Relaxed structures: SrSc4Zn5

Films of SrSc4Zn5 with (110) faces were cut to different thicknesses. Each has the bulk's composition, and bare surfaces. Indices refer to the conventional cell of the ordered crystal (P4/mmm). The in-plane lattice was held at the bulk's, and all atoms relaxed.

The (110) surface of SrSc4Zn5 (P4/mmm), 4.8 Å film, relaxed in r2SCAN:
20
Lattice="17.1703 0 0 0 4.84 0 0 0 15.3939" pbc="T T F"
Sr 0 2.42 5.961
Zn 8.585 0 6.44
Zn 2.176 0 6.603
Zn 5.264 0 6.618
Zn 11.906 0 6.618
Zn 14.994 0 6.603
Sc 3.634 2.42 6.565
Sc 13.536 2.42 6.565
Sc 6.996 2.42 6.668
Sc 10.174 2.42 6.668
Sc 6.996 0 8.726
Sc 10.174 0 8.726
Sc 3.634 0 8.829
Sc 13.536 0 8.829
Zn 2.176 2.42 8.79
Zn 5.264 2.42 8.776
Zn 11.906 2.42 8.776
Zn 14.994 2.42 8.79
Zn 8.585 2.42 8.954
Sr 0 0 9.433

The (110) surface of SrSc4Zn5 (P4/mmm), 4.8 Å film, relaxed in PBEsol:
20
Lattice="17.0298 0 0 0 4.7878 0 0 0 15.3939" pbc="T T F"
Sr 0 2.394 6.053
Sc 6.993 2.394 6.385
Sc 10.037 2.394 6.385
Zn 5.464 0 6.646
Zn 8.515 0 6.623
Zn 11.566 0 6.646
Sc 3.816 2.394 6.566
Sc 13.213 2.394 6.566
Zn 2.163 0 6.766
Zn 14.866 0 6.766
Zn 2.163 2.394 8.628
Zn 14.866 2.394 8.628
Zn 5.464 2.394 8.748
Zn 11.566 2.394 8.748
Sc 3.816 0 8.828
Sc 13.213 0 8.828
Zn 8.515 2.394 8.771
Sc 6.993 0 9.009
Sc 10.037 0 9.009
Sr 0 0 9.34

The (110) surface of SrSc4Zn5 (P4/mmm), 7.2 Å film, relaxed in r2SCAN:
30
Lattice="17.1703 0 0 0 4.84 0 0 0 17.7878" pbc="T T F"
Sr 0 2.42 5.751
Zn 2.266 0 6.484
Zn 8.585 0 6.545
Zn 14.904 0 6.484
Sc 6.964 2.42 6.539
Sc 10.206 2.42 6.539
Zn 5.315 0 6.575
Zn 11.855 0 6.575
Sc 3.711 2.42 6.584
Sc 13.459 2.42 6.584
Sr 0 0 8.894
Sc 3.696 0 8.894
Sc 6.969 0 8.894
Sc 10.201 0 8.894
Sc 13.474 0 8.894
Zn 2.172 2.42 8.894
Zn 5.383 2.42 8.894
Zn 8.585 2.42 8.894
Zn 11.787 2.42 8.894
Zn 14.998 2.42 8.894
Zn 5.315 0 11.213
Zn 8.585 0 11.243
Zn 11.855 0 11.213
Sc 3.711 2.42 11.204
Sc 6.964 2.42 11.249
Sc 10.206 2.42 11.249
Sc 13.459 2.42 11.204
Zn 2.266 0 11.304
Zn 14.904 0 11.304
Sr 0 2.42 12.037

The (110) surface of SrSc4Zn5 (P4/mmm), 7.2 Å film, relaxed in PBEsol:
30
Lattice="17.0298 0 0 0 4.7878 0 0 0 17.7878" pbc="T T F"
Sr 0 2.394 5.819
Zn 2.227 0 6.528
Zn 14.802 0 6.528
Zn 5.283 0 6.603
Zn 8.515 0 6.575
Zn 11.747 0 6.603
Sc 3.687 2.394 6.609
Sc 6.91 2.394 6.554
Sc 10.12 2.394 6.554
Sc 13.343 2.394 6.609
Sr 0 0 8.894
Sc 3.662 0 8.894
Sc 6.911 0 8.894
Sc 10.119 0 8.894
Sc 13.368 0 8.894
Zn 2.137 2.394 8.894
Zn 5.347 2.394 8.894
Zn 8.515 2.394 8.894
Zn 11.683 2.394 8.894
Zn 14.893 2.394 8.894
Zn 5.283 0 11.184
Zn 8.515 0 11.213
Zn 11.747 0 11.184
Sc 3.687 2.394 11.179
Sc 6.91 2.394 11.234
Sc 10.12 2.394 11.234
Sc 13.343 2.394 11.179
Zn 2.227 0 11.26
Zn 14.802 0 11.26
Sr 0 2.394 11.969
